Relaxed point defects in ZnGeO3 (R-3)

Each is one defect in a periodic cell, named by the atoms that it adds and removes. Nearby atoms may have rearranged, and its site needn't be the most stable one. Unless it was free, the lattice is the bulk crystal's, which may come from another functional.

One interstitial Ca atom (CaGe16O48Zn16, charge +2), loosely relaxed in r2SCAN:
81
Lattice="-4.9664 -8.602 0 -9.9327 0 0 -4.9664 -2.8673 -9.2344" pbc="T T T"
Ge -14.906 -8.625 -9.086
Ge -9.984 -8.625 -9.076
Ge -7.432 -4.365 -9.071
Ge -12.395 -4.286 -9.073
Ge -9.936 -5.758 -8.964
O -13.957 -9.973 -8.204
O -8.962 -9.922 -8.217
O -16.545 -8.768 -8.203
O -11.609 -8.838 -8.185
O -14.21 -7.131 -8.206
O -6.428 -5.662 -8.18
O -14.03 -4.519 -8.214
O -11.775 -2.767 -8.183
O -6.818 -2.829 -8.216
O -9.321 -7.202 -8.012
O -11.493 -5.571 -8.009
O -8.996 -4.499 -8.01
Zn -4.969 -2.889 -7.669
Zn -12.421 -7.218 -7.358
Zn -7.432 -7.173 -7.359
Zn -9.967 -2.874 -7.359
Zn -12.449 -10.069 -6.506
Zn -17.388 -10.022 -6.503
Zn -14.878 -5.765 -6.504
Zn -9.935 -5.75 -6.196
O -10.556 -10.041 -5.854
O -5.914 -4.141 -5.854
O -13.348 -3.07 -5.855
O -15.598 -10.112 -5.66
O -13.264 -8.474 -5.661
O -8.268 -8.404 -5.681
O -15.851 -7.271 -5.661
O -10.915 -7.318 -5.65
O -13.069 -5.874 -5.68
O -10.811 -4.123 -5.651
O -8.479 -2.98 -5.683
O -8.089 -5.811 -5.649
Ge -4.974 -2.882 -4.902
Ge -14.903 -8.618 -4.78
Ge -9.894 -8.617 -4.794
Ge -12.446 -4.355 -4.793
Ge -7.475 -4.276 -4.791
Ge -12.401 -7.223 -4.461
Ge -7.43 -7.148 -4.462
Ge -9.981 -2.882 -4.463
O -4.113 -4.262 -3.767
O -6.59 -2.932 -3.769
O -4.208 -1.45 -3.768
O -9.064 -7.38 -3.552
O -8.958 -4.178 -3.55
O -11.382 -8.552 -3.533
O -6.443 -8.419 -3.536
O -13.993 -7.443 -3.535
O -11.788 -5.688 -3.549
O -6.788 -5.601 -3.533
O -11.64 -3.096 -3.536
O -9.375 -1.391 -3.536
Zn -4.947 -5.884 -2.842
Zn -9.937 -5.749 -2.81
Zn -7.583 -1.402 -2.837
Zn -2.384 -1.364 -2.844
Ca -4.97 -2.885 -2.313
Zn -14.906 -8.623 -1.822
Zn -9.958 -8.487 -1.797
Zn -12.295 -4.372 -1.794
Zn -7.559 -4.413 -1.787
O -8.12 -8.777 -1.099
O -13.054 -8.687 -1.081
O -5.846 -6.994 -1.081
O -10.849 -6.934 -1.094
O -8.468 -5.96 -1.096
O -13.46 -5.824 -1.1
O -10.502 -4.383 -1.095
O -8.235 -2.679 -1.096
O -10.916 -1.595 -1.079
O -5.736 -4.323 -0.866
O -3.349 -2.842 -0.858
O -5.828 -1.508 -0.863
Ge -12.441 -7.152 -0.169
Ge -7.478 -7.229 -0.169
Ge -9.893 -2.892 -0.169

One interstitial Ca atom (CaGe16O48Zn16), loosely relaxed in r2SCAN:
81
Lattice="-4.9664 -8.602 0 -9.9327 0 0 -4.9664 -2.8673 -9.2344" pbc="T T T"
Ge -14.886 -8.623 -9.121
Ge -12.445 -4.295 -9.105
Ge -7.49 -4.28 -9.123
Ge -9.932 -8.613 -8.855
O -6.554 -5.741 -8.404
O -14.221 -7.085 -8.293
O -14.124 -4.475 -8.282
O -13.925 -9.909 -8.182
O -11.485 -5.599 -8.177
O -9.085 -4.473 -8.17
O -11.764 -2.826 -8.158
O -6.783 -2.811 -8.213
O -16.468 -8.768 -8.13
O -11.597 -8.804 -8.09
O -9.326 -7.059 -8.067
O -8.952 -9.951 -8.012
Zn -7.503 -7.21 -7.354
Zn -12.44 -7.138 -7.395
Zn -9.928 -2.852 -7.403
Zn -4.994 -2.917 -7.194
Zn -15.063 -5.814 -6.995
Zn -12.373 -9.98 -6.437
Zn -9.986 -5.72 -6.419
Zn -17.425 -10.104 -6.349
O -6.134 -4.258 -6.066
O -10.908 -7.337 -5.761
O -8.479 -2.879 -5.754
O -15.576 -10.025 -5.689
O -13.3 -8.389 -5.682
O -8.277 -8.409 -5.654
O -15.85 -7.198 -5.682
O -13.038 -5.808 -5.75
O -8.167 -5.821 -5.679
O -10.755 -4.051 -5.742
O -13.311 -3.108 -5.707
O -10.577 -10.059 -5.62
Ge -7.565 -4.223 -4.863
Ge -14.915 -8.559 -4.765
Ge -9.925 -8.551 -4.752
Ge -12.298 -4.291 -4.72
Ca -4.943 -5.342 -4.622
Ge -12.369 -7.168 -4.522
Ge -7.497 -7.122 -4.45
Ge -9.943 -2.791 -4.514
Ge -5.033 -2.729 -4.202
O -11.539 -5.735 -3.748
O -9.045 -4.165 -3.661
O -11.457 -8.458 -3.56
O -14.025 -7.275 -3.559
O -9.091 -7.288 -3.561
O -11.524 -2.982 -3.58
O -9.331 -1.288 -3.555
O -6.466 -8.394 -3.55
O -6.836 -5.621 -3.535
O -6.903 -2.998 -3.534
O -4.295 -1.167 -3.438
O -13.522 -4.502 -3.191
Zn -9.884 -5.69 -2.77
Zn -2.455 -1.385 -2.803
Zn -7.518 -1.335 -2.765
Zn -4.763 -5.826 -2.23
Zn -7.405 -4.274 -1.925
Zn -14.909 -8.61 -1.827
Zn -9.95 -8.592 -1.821
Zn -12.385 -4.242 -1.686
O -10.542 -4.408 -1.173
O -10.961 -1.547 -1.168
O -8.105 -8.634 -1.073
O -8.383 -5.841 -1.066
O -8.312 -2.653 -1.139
O -3.414 -2.64 -1.069
O -5.972 -1.55 -1.057
O -13.089 -8.621 -1.035
O -10.809 -6.996 -1.03
O -5.765 -7 -0.946
O -5.637 -4.402 -0.95
O -13.34 -5.802 -0.795
Ge -9.946 -2.858 -0.345
Ge -7.45 -7.171 -0.124
Ge -4.998 -2.849 -0.113
Ge -12.393 -7.181 -0.026
